Relaxed surfaces of Ag2GeHgSe4 (I-4)

Miller indices refer to the conventional cell with roughly a = 6.1 Å, c = 11.0 Å. A slab's termination, or an adsorbate's site, needn't be the most stable one. Unless it was free, the lattice is the bulk crystal's, which may come from another functional.

A (101) slab (6 Ag, 3 Ge, 3 Hg and 12 Se atoms), relaxed in r2SCAN+rVV10 with the first 10 atoms held:
24
Lattice="6.0309 0 0 -3.0155 6.4958 0 0 0 29.6264" pbc="T T F"
Se 1.368 5.626 11.743
Ag 3.015 3.696 12.542
Se 1.412 1.746 13.379
Ag 0 6.244 13.877
Se -1.368 4.137 14.583
Ge 0 2.296 15.213
Se 4.619 0.475 15.803
Hg 3.015 4.844 16.548
Se 1.368 2.826 17.085
Ag 3.015 0.896 17.883
Se 0.949 4.526 7.739
Ag 2.911 5.949 8.256
Ag 2.728 3.146 8.931
Se 1.817 0.638 9.26
Ge 0.017 5.135 9.837
Se -1.348 3.3 10.507
Hg 0.043 1.076 11.261
Se -1.557 5.397 18.663
Ag 0.276 3.647 19.421
Se 4.865 1.451 19.691
Ge 3.128 6.079 20.545
Hg 2.779 2.04 21.148
Se 1.702 4.397 21.398
Se 1.477 0.15 22.315

A (101) slab (12 Ag, 6 Ge, 6 Hg and 24 Se atoms), relaxed in r2SCAN+rVV10 with the first 22 atoms held:
48
Lattice="6.0309 0 0 0 12.9915 0 0 0 30.4251" pbc="T T F"
Se 1.368 5.626 11.743
Se 4.384 12.122 11.743
Ag 3.015 3.696 12.542
Ag 0 10.192 12.542
Se 1.412 1.746 13.379
Se 4.428 8.242 13.379
Ag 0 6.244 13.877
Ag 3.015 12.74 13.877
Se 4.662 4.137 14.583
Se 1.647 10.633 14.583
Ge 0 2.296 15.213
Ge 3.015 8.792 15.213
Se 4.619 0.475 15.803
Se 1.603 6.971 15.803
Hg 3.015 4.844 16.548
Hg 0 11.34 16.548
Se 1.368 2.826 17.085
Se 4.384 9.322 17.085
Ag 3.015 0.896 17.883
Ag 0 7.392 17.883
Se 4.428 5.442 18.721
Se 1.412 11.938 18.721
Se 1.117 4.377 7.827
Se 4.082 10.736 7.888
Ag 0.036 12.124 8.366
Se 4.703 6.798 9.045
Ag 2.914 3.292 9.102
Se 1.945 0.507 9.182
Ag 5.736 9.187 9.181
Ge 0.106 5.041 9.76
Ge 3.047 11.476 9.859
Se 1.722 9.662 10.648
Se 4.806 3.244 10.699
Hg 0.117 0.984 11.011
Hg 3.195 7.384 11.03
Ag 0.243 3.662 19.267
Ag 3.32 10.263 19.332
Se 4.792 1.456 19.754
Se 1.87 7.961 19.752
Ge 0.01 12.542 20.544
Ge 3.053 6.006 20.554
Hg 2.739 2.089 21.132
Hg 6.001 7.609 21.289
Se 5.026 10.547 21.308
Se 1.541 4.383 21.388
Ag 2.95 11.712 21.939
Se 1.183 0.372 22.454
Se 4.138 6.641 22.551

A (001) slab (6 Ag, 3 Ge, 3 Hg and 12 Se atoms), relaxed in r2SCAN+rVV10 with the first 10 atoms held:
24
Lattice="6.0309 0 0 0 6.0309 0 0 0 31.6603" pbc="T T F"
Hg 3.015 0 12.953
Ag 0 3.015 12.953
Se 4.662 1.412 14.492
Se 1.368 4.619 14.492
Ge 0 0 15.83
Ag 3.015 3.015 15.83
Se 1.412 1.368 17.169
Se 4.619 4.662 17.169
Ag 3.015 0 18.707
Hg 0 3.015 18.707
Hg 0 3.015 8.359
Se 4.144 1.461 8.528
Se 1.887 4.57 8.528
Ag 0 0 9.9
Ge 3.015 3.015 10.064
Se 1.551 1.643 11.335
Se 4.48 4.388 11.335
Se 4.418 1.592 20.191
Se 1.613 4.438 20.191
Ge 3.015 3.015 21.551
Ag 0 0 21.803
Se 1.913 1.471 22.945
Se 4.118 4.56 22.945
Ag 0 3.015 23.062
